Relaxed structures: K(110) on TiN(110) (rock salt structure)

The metal film is strained to fit the substrate, and the learned potential PET-MAD placed it. DFT then relaxed the substrate's upper half and the film's two nearest planes, with the rest of the film rigid.

The strained film alone (24 K atoms), relaxed in r2SCAN+rVV10:
24
Lattice="2.9876 8.4503 0 -11.9505 4.2251 0 0 0 32.5743" pbc="T T F"
K -0.735 2.155 15.461
K -8.216 6.235 15.545
K 0.8 6.377 15.499
K -6.783 10.469 15.477
K -5.18 2.152 15.76
K -3.74 6.386 15.759
K -11.138 4.306 19.35
K -9.639 8.524 19.373
K -2.503 3.238 19.459
K -6.285 5.4 19.514
K -1.028 7.461 19.462
K -4.82 9.642 19.46
K -5.136 2.122 23.3
K -0.156 3.53 23.3
K -8.621 4.939 23.3
K -3.642 6.347 23.3
K 1.338 7.756 23.3
K -7.127 9.164 23.3
K -2.646 2.826 27.049
K -11.111 4.235 27.049
K -6.132 5.643 27.049
K -1.152 7.051 27.049
K -9.617 8.46 27.049
K -4.638 9.868 27.049

The substrate's slab alone (54 N and 54 Ti atoms), relaxed in r2SCAN+rVV10:
108
Lattice="2.9876 8.4503 0 -11.9505 4.2251 0 0 0 32.5743" pbc="T T F"
N -10.457 4.226 5.5
N -7.469 4.226 5.5
N -4.482 4.226 5.5
N -1.494 4.226 5.5
N 1.494 4.226 5.5
N -7.469 8.451 5.5
N -4.482 8.451 5.5
N -1.494 8.451 5.5
N 1.493 8.451 5.5
Ti -4.482 2.112 5.639
Ti -1.494 2.112 5.639
Ti -10.457 6.337 5.639
Ti -7.469 6.337 5.639
Ti -4.482 6.337 5.639
Ti -1.494 6.337 5.639
Ti 1.494 6.337 5.639
Ti -7.469 10.562 5.639
Ti -4.482 10.562 5.639
Ti -0.001 0 6.86
N -5.975 2.113 6.949
N -2.988 2.112 6.949
N 0 2.113 6.949
Ti -8.964 4.225 6.86
Ti -5.976 4.225 6.86
Ti -2.989 4.225 6.86
Ti -0.001 4.225 6.86
N -8.963 6.338 6.949
N -5.975 6.338 6.949
N -2.988 6.338 6.949
N 0 6.338 6.949
Ti -8.964 8.45 6.86
Ti -5.976 8.45 6.86
Ti -2.988 8.45 6.86
Ti -0.001 8.45 6.86
N -8.963 10.563 6.949
N -5.975 10.563 6.949
Ti -4.481 2.113 8.447
Ti -1.494 2.113 8.447
N -10.457 4.225 8.447
N -7.469 4.225 8.447
N -4.481 4.225 8.447
N -1.494 4.225 8.447
N 1.494 4.225 8.447
Ti -10.457 6.338 8.447
Ti -7.469 6.338 8.447
Ti -4.481 6.338 8.447
Ti -1.494 6.338 8.447
Ti 1.494 6.338 8.447
N -7.469 8.45 8.447
N -4.481 8.45 8.447
N -1.494 8.45 8.447
N 1.494 8.45 8.447
Ti -7.469 10.563 8.447
Ti -4.481 10.563 8.447
N -5.975 2.112 9.947
N -2.988 2.112 9.947
N 0 2.112 9.947
N -8.963 6.337 9.947
N -5.975 6.337 9.947
N -2.988 6.337 9.947
N 0 6.337 9.947
N -8.963 10.563 9.947
N -5.975 10.563 9.947
Ti 0 0 9.976
Ti -8.963 4.225 9.976
Ti -5.975 4.225 9.976
Ti -2.988 4.225 9.976
Ti 0 4.225 9.976
Ti -8.963 8.45 9.976
Ti -5.975 8.45 9.976
Ti -2.988 8.45 9.976
Ti 0 8.45 9.976
Ti -4.482 2.112 11.545
Ti -1.494 2.112 11.545
N -10.457 4.224 11.461
N -7.47 4.224 11.461
N -4.482 4.224 11.461
N -1.494 4.224 11.461
N 1.493 4.224 11.461
Ti -10.457 6.337 11.545
Ti -7.47 6.337 11.545
Ti -4.482 6.337 11.545
Ti -1.494 6.337 11.545
Ti 1.493 6.337 11.545
N -7.47 8.45 11.461
N -4.482 8.45 11.461
N -1.494 8.45 11.461
N 1.493 8.45 11.461
Ti -7.47 10.562 11.545
Ti -4.482 10.562 11.545
Ti -8.963 4.224 12.77
Ti -5.976 4.224 12.77
Ti -2.988 4.224 12.77
Ti -0.001 4.224 12.77
Ti -8.963 8.449 12.77
Ti -5.976 8.449 12.77
Ti -2.988 8.449 12.77
Ti -0.001 8.449 12.77
Ti 2.987 8.449 12.77
N -5.976 2.112 12.904
N -2.988 2.112 12.904
N 0 2.112 12.904
N -8.963 6.337 12.904
N -5.976 6.337 12.904
N -2.988 6.337 12.904
N 0 6.337 12.904
N -8.963 10.562 12.904
N -5.976 10.562 12.904

The strained film alone (24 K atoms), relaxed in r2SCAN+rVV10:
24
Lattice="2.9876 8.4503 0 -11.9505 4.2251 0 0 0 32.5743" pbc="T T F"
K -5.063 2.212 15.038
K -0.084 3.621 15.038
K -8.549 5.029 15.038
K -3.569 6.437 15.038
K 1.41 7.846 15.038
K -7.055 9.254 15.038
K -2.582 2.914 18.905
K -11.047 4.322 18.905
K -6.068 5.73 18.905
K -1.088 7.139 18.905
K -9.553 8.547 18.905
K -4.574 9.956 18.905
K -5.069 2.207 22.61
K -0.09 3.615 22.61
K -8.555 5.024 22.61
K -3.575 6.432 22.61
K 1.404 7.84 22.61
K -7.061 9.249 22.61
K -2.579 2.911 26.359
K -11.044 4.319 26.359
K -6.065 5.728 26.359
K -1.085 7.136 26.359
K -9.55 8.545 26.359
K -4.571 9.953 26.359
